Relaxed point defects in Ca7Te6Sb2Mg2 (P-3m1)

Each is one defect in a periodic cell, named by the atoms that it adds and removes. Nearby atoms may have rearranged, and its site needn't be the most stable one. Unless it was free, the lattice is the bulk crystal's, which may come from another functional.

One Te vacancy (Ca49Mg14Sb14Te41), relaxed in r2SCAN+rVV10:
118
Lattice="8.9968 7.7914 0 -6.7476 -19.4786 0 -2.2492 3.8957 -30.2999" pbc="T T T"
Ca -6.747 -11.687 -30.296
Ca -4.499 -7.792 -30.296
Ca -2.249 -3.895 -30.296
Ca 0 0.001 -30.296
Ca -2.249 3.895 -30.296
Ca 2.25 3.896 -30.296
Ca 4.498 7.791 -30.295
Te -2.25 -9.091 -28.406
Te -4.497 -5.197 -28.408
Te 0 -5.194 -28.41
Te -2.25 -1.297 -28.406
Te 2.247 -1.298 -28.408
Te 0.002 2.599 -28.408
Te 2.251 6.493 -28.406
Ca -6.748 -11.686 -26.524
Ca -4.501 -7.798 -26.521
Ca 0.001 -7.791 -26.525
Ca -2.25 -3.896 -26.524
Ca -0.004 0.005 -26.521
Ca 2.256 3.897 -26.521
Ca 4.499 7.792 -26.516
Te -6.75 -14.281 -24.636
Te -4.51 -10.398 -24.626
Te -2.246 -6.492 -24.636
Te -0.001 -2.601 -24.635
Te -2.251 1.314 -24.627
Te 2.249 1.299 -24.637
Te 4.513 5.189 -24.626
Ca -4.502 -7.8 -22.752
Ca -0.005 0.008 -22.753
Ca 2.257 3.897 -22.752
Ca 0 -7.748 -22.744
Ca -2.212 -3.919 -22.743
Ca 2.211 -3.917 -22.743
Ca 4.499 7.791 -22.749
Te -4.517 -12.983 -20.871
Te -2.237 -9.074 -20.872
Te -2.239 -1.317 -20.871
Te 2.233 -1.315 -20.872
Te -0.008 2.62 -20.872
Te 4.519 2.592 -20.872
Ca -2.249 -11.687 -18.989
Ca -4.502 -7.799 -18.985
Ca 0 -7.745 -18.992
Ca -2.21 -3.921 -18.993
Ca 2.209 -3.918 -18.993
Ca -0.004 0.008 -18.985
Ca 2.256 3.896 -18.985
Sb -6.745 -14.284 -17.107
Sb -4.509 -10.399 -17.118
Sb -2.251 -6.496 -17.107
Sb -0.002 -2.595 -17.108
Sb 2.249 1.299 -17.106
Sb 4.512 5.19 -17.118
Sb 6.745 9.105 -17.117
Mg -4.49 -12.992 -16.126
Mg -2.26 -9.095 -16.125
Mg 0 -5.194 -16.124
Mg -2.248 -1.287 -16.126
Mg 2.249 -1.299 -16.121
Mg 0 2.599 -16.121
Mg 4.499 2.598 -16.121
Mg -4.502 -10.393 -14.193
Mg -0.001 -10.384 -14.193
Mg -2.25 -6.496 -14.186
Mg 2.252 -6.492 -14.186
Mg -0.002 -2.596 -14.187
Mg 2.249 1.298 -14.186
Mg 4.503 5.193 -14.193
Sb -6.748 -16.881 -13.201
Sb -4.495 -12.987 -13.204
Sb -2.252 -9.093 -13.204
Sb 0 -5.194 -13.203
Sb 2.25 -1.3 -13.201
Sb 4.499 2.598 -13.201
Sb 6.747 6.497 -13.204
Ca -2.249 -11.687 -11.319
Ca -0.002 -7.792 -11.32
Ca -2.249 -3.894 -11.32
Ca 2.251 -3.897 -11.32
Ca -0.001 0 -11.319
Ca 4.499 -0.001 -11.319
Ca 2.25 3.896 -11.319
Te -4.499 -10.389 -9.429
Te -0.001 -10.388 -9.429
Te -2.25 -6.493 -9.43
Te 2.249 -6.493 -9.43
Te 0 -2.597 -9.43
Te 2.249 1.298 -9.429
Te 4.499 5.194 -9.429
Ca -4.499 -15.583 -7.544
Ca -2.249 -11.687 -7.543
Ca 0 -7.791 -7.544
Ca 2.249 -3.896 -7.544
Ca 0 0 -7.544
Ca 4.498 0 -7.544
Ca 6.748 3.896 -7.544
Te -4.498 -12.986 -5.655
Te -2.249 -9.09 -5.655
Te 2.249 -9.09 -5.656
Te 0 -5.194 -5.656
Te 2.249 -1.299 -5.656
Te 4.499 2.597 -5.656
Te 6.748 6.493 -5.655
Ca -4.498 -15.583 -3.77
Ca -2.249 -11.687 -3.77
Ca 0 -7.791 -3.77
Ca 2.249 -3.896 -3.77
Ca 0 0 -3.77
Ca 4.498 0 -3.77
Ca 6.748 3.896 -3.77
Te -2.249 -14.285 -1.881
Te 0 -10.389 -1.881
Te -2.249 -6.493 -1.881
Te 2.249 -6.493 -1.881
Te 0 -2.597 -1.881
Te 4.498 -2.597 -1.881
Te 2.249 1.298 -1.882
